Relaxed structures from a DFT study of the step O-H* + MoOCl4 → O-MoOCl3* + HCl on hydroxylated α-Al2O3(0001), with 15.3 bridging OH per nm²

They can include metastable forms, forms that only their symmetry keeps from distorting, and reference structures, such as a clean host or a free molecule. Many lattices were held, and may come from another functional. Learned potentials proposed many of the starting structures, and made any amorphous part.

A slab (49 Al, 3 Cl, 20 H, 1 Mo and 85 O atoms), relaxed in r2SCAN+rVV10 with the first 35 atoms held:
158
Lattice="12.5758 0 0 -6.2879 10.891 0 0 0 19" pbc="T T F"
Al 0.001 0 4.75
Al 8.085 1.556 4.75
Al 3.594 3.112 4.75
Al -0.897 4.668 4.75
Al 7.187 6.224 4.75
Al 2.696 7.78 4.75
Al -1.796 9.335 4.75
O 11.002 0.59 4.887
O 1.299 1.069 4.887
O 3.871 1.453 4.887
O 6.511 2.146 4.887
O 9.383 2.625 4.887
O -0.621 3.009 4.887
O 2.019 3.702 4.887
O 4.892 4.181 4.887
O 7.464 4.565 4.887
O -2.472 5.258 4.887
O 0.401 5.737 4.887
O 2.972 6.121 4.887
O 5.612 6.814 4.887
O -4.091 7.293 4.887
O -1.519 7.677 4.887
O 1.121 8.369 4.887
O 3.994 8.848 4.887
O 6.565 9.233 4.887
O -3.37 9.925 4.887
O -0.498 10.404 4.887
O 2.074 10.788 4.887
Al 5.39 1.038 5.752
Al 0.899 2.594 5.752
Al 8.984 4.149 5.752
Al 4.492 5.705 5.752
Al 0.001 7.261 5.752
Al -4.49 8.817 5.752
Al 3.594 10.373 5.752
Al 2.694 0.518 6.03
Al 10.779 2.074 6.03
Al 6.291 3.63 6.029
Al 1.796 5.187 6.025
Al -2.696 6.742 6.029
Al 5.393 8.3 6.028
Al 0.899 9.858 6.029
O 4.279 0.068 7.033
O 6.787 0.559 7.032
O 9.597 0.933 7.027
O -0.215 1.627 7.032
O 2.296 2.117 7.024
O 5.109 2.489 7.03
O 7.869 3.175 7.032
O 10.381 3.665 7.028
O 0.613 4.049 7.031
O 3.378 4.732 7.028
O 5.888 5.222 7.026
O 8.7 5.595 7.027
O -1.115 6.292 7.029
O 1.397 6.785 7.028
O 4.21 7.154 7.019
O 6.973 7.845 7.023
O -3.091 8.337 7.025
O -0.284 8.713 7.033
O 2.475 9.404 7.027
O 4.993 9.897 7.023
O -4.773 10.267 7.023
Al 8.088 1.556 7.91
Al 3.598 3.106 7.89
Al -0.909 4.664 7.899
Al 7.19 6.221 7.902
Al 2.702 7.787 7.885
Al -1.803 9.337 7.904
Al -6.283 10.89 7.904
Al 4.508 5.705 8.347
Al -0.013 7.28 8.345
Al 5.39 1.034 8.368
Al 0.889 2.58 8.357
Al 8.972 4.143 8.369
Al -4.493 8.816 8.356
Al 3.602 10.384 8.36
O 8.365 0.124 9.21
O 11.191 0.485 9.211
O 1.118 0.954 9.202
O 3.861 1.676 9.209
O 6.689 2.031 9.227
O 9.202 2.52 9.225
O -0.598 3.25 9.237
O 2.197 3.601 9.2
O 4.684 4.08 9.23
O 7.447 4.781 9.212
O -2.284 5.141 9.207
O 0.201 5.65 9.207
O 2.973 6.348 9.18
O 5.805 6.703 9.193
O 8.294 7.178 9.199
O -1.524 7.896 9.22
O 1.307 8.246 9.23
O 3.818 8.74 9.189
O 6.569 9.456 9.203
O -3.181 9.812 9.208
O -0.674 10.285 9.228
Al 1.792 5.214 9.991
Al -2.729 6.726 10.128
Al 5.417 8.298 10.141
Al 0.923 9.855 10.131
Al 2.693 0.507 10.157
Al 10.792 2.078 10.176
Al 6.28 3.625 10.17
Al 12.556 0.007 10.47
Al 8.067 1.578 10.484
Al 3.562 3.113 10.452
Al -0.914 4.699 10.48
Al 7.146 6.233 10.474
Al 2.748 7.813 10.45
Al -1.814 9.343 10.468
O 4.258 7.307 11.242
O 9.602 1.112 11.332
O 2.404 2.018 11.307
O 5.077 2.675 11.332
O 5.996 5.118 11.34
O 8.681 5.744 11.295
O -2.966 8.224 11.323
O 5.126 9.771 11.325
O -4.767 10.436 11.317
O 6.936 0.419 11.353
H 4.807 0.605 11.423
O -0.425 1.512 11.361
O 7.645 3.092 11.38
O -1.986 3.56 11.374
H 8.385 3.721 11.421
O 0.697 4.393 11.394
O 3.109 4.697 11.362
O -1.398 6.194 11.37
O 1.629 6.654 11.387
O 6.777 7.765 11.357
H 7.535 8.373 11.387
O -0.264 8.801 11.359
O 2.277 9.306 11.351
H 3.027 9.924 11.426
O -2.213 10.859 11.37
H 0.339 2.093 11.488
H 3.879 5.301 11.451
H -0.837 6.959 11.532
H 0.842 7.213 11.513
H 7.31 0.178 12.205
H 9.785 1.367 12.239
H 2.624 1.896 12.239
H 6.273 4.9 12.234
H 8.9 5.899 12.214
H 4.333 7.323 12.203
H -2.744 8.005 12.231
H -0.146 9.164 12.242
H 5.413 9.5 12.2
H -4.616 10.681 12.232
H 5.175 2.887 12.263
H -1.614 3.37 12.252
Mo 1.503 4.971 12.987
O 0.503 6.1 13.696
Cl 3.298 6.344 13.916
Cl -0.094 3.394 13.962
Cl 2.905 3.343 14.077

A slab (49 Al, 3 Cl, 20 H, 1 Mo and 85 O atoms), relaxed in rev-vdW-DF2 with the first 35 atoms held:
158
Lattice="12.5758 0 0 -6.2879 10.891 0 0 0 19" pbc="T T F"
Al 0.001 0 4.75
Al 8.085 1.556 4.75
Al 3.594 3.112 4.75
Al -0.897 4.668 4.75
Al 7.187 6.224 4.75
Al 2.696 7.78 4.75
Al -1.796 9.335 4.75
O 11.002 0.59 4.887
O 1.299 1.069 4.887
O 3.871 1.453 4.887
O 6.511 2.146 4.887
O 9.383 2.625 4.887
O -0.621 3.009 4.887
O 2.019 3.702 4.887
O 4.892 4.181 4.887
O 7.464 4.565 4.887
O -2.472 5.258 4.887
O 0.401 5.737 4.887
O 2.972 6.121 4.887
O 5.612 6.814 4.887
O -4.091 7.293 4.887
O -1.519 7.677 4.887
O 1.121 8.369 4.887
O 3.994 8.848 4.887
O 6.565 9.233 4.887
O -3.37 9.925 4.887
O -0.498 10.404 4.887
O 2.074 10.788 4.887
Al 5.39 1.038 5.752
Al 0.899 2.594 5.752
Al 8.984 4.149 5.752
Al 4.492 5.705 5.752
Al 0.001 7.261 5.752
Al -4.49 8.817 5.752
Al 3.594 10.373 5.752
Al 1.796 5.187 6.048
Al 2.695 0.518 6.053
Al 10.779 2.074 6.053
Al 6.291 3.63 6.052
Al -2.696 6.742 6.051
Al 5.393 8.3 6.051
Al 0.899 9.858 6.051
O 9.599 0.934 7.049
O 2.297 2.114 7.046
O 3.375 4.733 7.05
O 5.889 5.22 7.048
O 8.701 5.597 7.049
O 1.397 6.783 7.05
O 4.212 7.156 7.04
O 6.971 7.845 7.045
O -3.09 8.335 7.048
O 2.473 9.405 7.05
O 4.994 9.895 7.045
O -4.771 10.268 7.044
O 4.277 0.068 7.056
O 6.788 0.556 7.055
O -0.218 1.627 7.053
O 5.112 2.49 7.052
O 7.866 3.176 7.055
O 10.381 3.663 7.05
O 0.614 4.051 7.053
O -1.117 6.293 7.051
O -0.282 8.715 7.055
Al 8.088 1.556 7.942
Al 3.598 3.105 7.921
Al -0.91 4.664 7.931
Al 7.19 6.221 7.934
Al 2.703 7.787 7.916
Al -1.804 9.336 7.935
Al -6.283 10.89 7.935
Al 5.391 1.034 8.401
Al 0.889 2.581 8.39
Al 8.972 4.143 8.402
Al 4.507 5.704 8.38
Al -0.013 7.28 8.378
Al -4.493 8.816 8.389
Al 3.602 10.384 8.392
O 1.121 0.954 9.245
O 2.195 3.603 9.244
O 2.972 6.348 9.224
O 5.803 6.704 9.238
O 8.294 7.178 9.244
O 3.822 8.74 9.233
O 6.567 9.454 9.247
O 8.366 0.123 9.255
O 11.19 0.487 9.255
O 3.86 1.675 9.253
O 6.689 2.032 9.273
O 9.206 2.52 9.271
O -0.599 3.249 9.282
O 4.686 4.079 9.275
O 7.445 4.779 9.257
O -2.286 5.142 9.251
O 0.201 5.651 9.253
O -1.525 7.894 9.265
O 1.307 8.247 9.275
O -3.181 9.814 9.252
O -0.67 10.284 9.273
Al 1.791 5.215 10.05
Al 2.693 0.508 10.211
Al 10.796 2.079 10.231
Al 6.28 3.622 10.225
Al -2.73 6.724 10.181
Al 5.418 8.297 10.197
Al 0.927 9.855 10.185
Al 12.555 0.007 10.529
Al 8.068 1.579 10.545
Al 3.559 3.116 10.511
Al -0.914 4.701 10.542
Al 7.142 6.232 10.536
Al 2.75 7.813 10.51
Al -1.815 9.344 10.528
O 4.262 7.288 11.31
O 6.925 0.418 11.422
O 9.608 1.096 11.401
O -0.412 1.521 11.428
O 2.386 2.023 11.372
O 5.077 2.657 11.399
O -1.996 3.561 11.446
O 3.117 4.707 11.43
O 5.981 5.117 11.411
O 8.681 5.725 11.362
O -1.398 6.202 11.44
O 6.784 7.772 11.428
O -2.981 8.226 11.391
O -0.261 8.781 11.432
O 2.285 9.313 11.42
O 5.112 9.772 11.395
O -4.764 10.422 11.384
O -2.207 10.866 11.44
H 4.822 0.621 11.492
H 0.374 2.099 11.533
O 7.651 3.098 11.452
H 8.398 3.739 11.49
O 0.699 4.386 11.467
H 3.898 5.322 11.51
O 1.621 6.659 11.461
H 7.554 8.385 11.454
H 3.046 9.938 11.492
H -0.83 6.979 11.589
H 0.831 7.235 11.589
H 7.311 0.17 12.28
H 9.787 1.369 12.314
H 2.613 1.906 12.315
H 5.171 2.886 12.338
H -1.609 3.372 12.332
H 6.273 4.893 12.31
H 8.903 5.902 12.288
H 4.324 7.323 12.283
H -2.744 8.001 12.304
H -0.144 9.155 12.323
H 5.417 9.494 12.274
H -4.612 10.681 12.306
Mo 1.509 4.984 13.066
O 0.509 6.125 13.79
Cl 3.321 6.344 14.004
Cl 2.903 3.336 14.149
Cl -0.102 3.413 14.053

A slab (49 Al, 3 Cl, 20 H, 1 Mo and 85 O atoms), relaxed in PBEsol with the first 35 atoms held:
158
Lattice="12.5758 0 0 -6.2879 10.891 0 0 0 19" pbc="T T F"
Al 0.001 0 4.75
Al 8.085 1.556 4.75
Al 3.594 3.112 4.75
Al -0.897 4.668 4.75
Al 7.187 6.224 4.75
Al 2.696 7.78 4.75
Al -1.796 9.335 4.75
O 11.002 0.59 4.887
O 1.299 1.069 4.887
O 3.871 1.453 4.887
O 6.511 2.146 4.887
O 9.383 2.625 4.887
O -0.621 3.009 4.887
O 2.019 3.702 4.887
O 4.892 4.181 4.887
O 7.464 4.565 4.887
O -2.472 5.258 4.887
O 0.401 5.737 4.887
O 2.972 6.121 4.887
O 5.612 6.814 4.887
O -4.091 7.293 4.887
O -1.519 7.677 4.887
O 1.121 8.369 4.887
O 3.994 8.848 4.887
O 6.565 9.233 4.887
O -3.37 9.925 4.887
O -0.498 10.404 4.887
O 2.074 10.788 4.887
Al 5.39 1.038 5.752
Al 0.899 2.594 5.752
Al 8.984 4.149 5.752
Al 4.492 5.705 5.752
Al 0.001 7.261 5.752
Al -4.49 8.817 5.752
Al 3.594 10.373 5.752
Al 2.694 0.518 6.044
Al 10.779 2.074 6.044
Al 6.291 3.63 6.044
Al 1.796 5.187 6.039
Al -2.696 6.742 6.043
Al 5.393 8.3 6.042
Al 0.899 9.858 6.043
O 4.278 0.07 7.046
O 6.786 0.556 7.045
O 9.6 0.934 7.039
O -0.217 1.628 7.044
O 2.296 2.115 7.036
O 5.112 2.489 7.043
O 7.867 3.176 7.045
O 10.38 3.663 7.04
O 0.615 4.049 7.043
O 3.376 4.735 7.04
O 5.887 5.22 7.038
O 8.701 5.595 7.039
O -1.117 6.294 7.04
O 1.396 6.784 7.039
O 4.212 7.155 7.031
O 6.971 7.846 7.035
O -3.092 8.335 7.037
O -0.282 8.715 7.045
O 2.474 9.406 7.04
O 4.993 9.895 7.035
O -4.77 10.267 7.035
Al 0.005 -0.001 7.921
Al 8.089 1.555 7.927
Al 3.597 3.106 7.906
Al -0.909 4.664 7.915
Al 7.189 6.22 7.919
Al 2.703 7.787 7.901
Al -1.804 9.336 7.919
Al 5.39 1.034 8.386
Al 0.889 2.58 8.375
Al 8.972 4.143 8.387
Al 4.506 5.705 8.365
Al -0.013 7.28 8.361
Al -4.494 8.816 8.373
Al 3.605 10.384 8.377
O 8.368 0.126 9.233
O 11.192 0.486 9.237
O 1.121 0.953 9.226
O 3.859 1.676 9.235
O 2.196 3.604 9.223
O 7.445 4.78 9.235
O -2.285 5.141 9.229
O 0.198 5.653 9.23
O 2.971 6.35 9.203
O 5.803 6.703 9.22
O 8.292 7.177 9.222
O -1.525 7.896 9.242
O 3.822 8.738 9.215
O 6.568 9.455 9.227
O -3.18 9.812 9.232
O 6.689 2.03 9.254
O 9.206 2.521 9.252
O -0.598 3.253 9.262
O 4.684 4.079 9.255
O 1.309 8.246 9.255
O -0.671 10.283 9.253
Al 1.789 5.217 10.022
Al 2.693 0.506 10.191
Al 10.799 2.081 10.211
Al 6.279 3.623 10.199
Al -2.732 6.725 10.151
Al 5.418 8.295 10.177
Al 0.929 9.857 10.154
Al 12.554 0.003 10.504
Al 8.068 1.581 10.519
Al 3.557 3.116 10.485
Al -0.918 4.707 10.515
Al 7.143 6.232 10.509
Al 2.751 7.815 10.484
Al -1.816 9.343 10.499
O 2.384 2.023 11.345
O 8.683 5.721 11.328
O 4.259 7.287 11.283
O 6.932 0.411 11.395
O 9.607 1.101 11.374
O -0.411 1.517 11.401
O 5.075 2.657 11.369
O 7.648 3.101 11.421
O -1.981 3.56 11.427
H 8.392 3.75 11.443
O 0.699 4.401 11.43
O 3.112 4.711 11.397
O 5.986 5.113 11.382
O -1.397 6.214 11.406
O 1.622 6.662 11.437
O 6.785 7.772 11.398
O -2.982 8.224 11.36
H 7.56 8.385 11.411
O -0.259 8.77 11.397
O 2.284 9.318 11.388
O 5.114 9.767 11.366
H 3.052 9.941 11.449
O -4.763 10.419 11.353
O -2.207 10.863 11.409
H 4.82 0.624 11.453
H 0.384 2.088 11.492
H 3.891 5.333 11.472
H -0.829 7.004 11.51
H 0.831 7.245 11.561
H 7.361 0.135 12.224
H 8.917 5.907 12.249
H 5.44 9.464 12.23
H 9.787 1.404 12.278
H 2.604 1.94 12.296
H 5.164 2.902 12.304
H -1.554 3.371 12.299
H 6.309 4.867 12.264
H 4.297 7.286 12.262
H -2.713 7.974 12.258
H -0.139 9.156 12.282
H -4.608 10.693 12.27
Mo 1.517 4.995 13.014
O 0.545 6.134 13.76
Cl 3.341 6.319 13.94
Cl -0.107 3.447 13.98
Cl 2.869 3.346 14.097
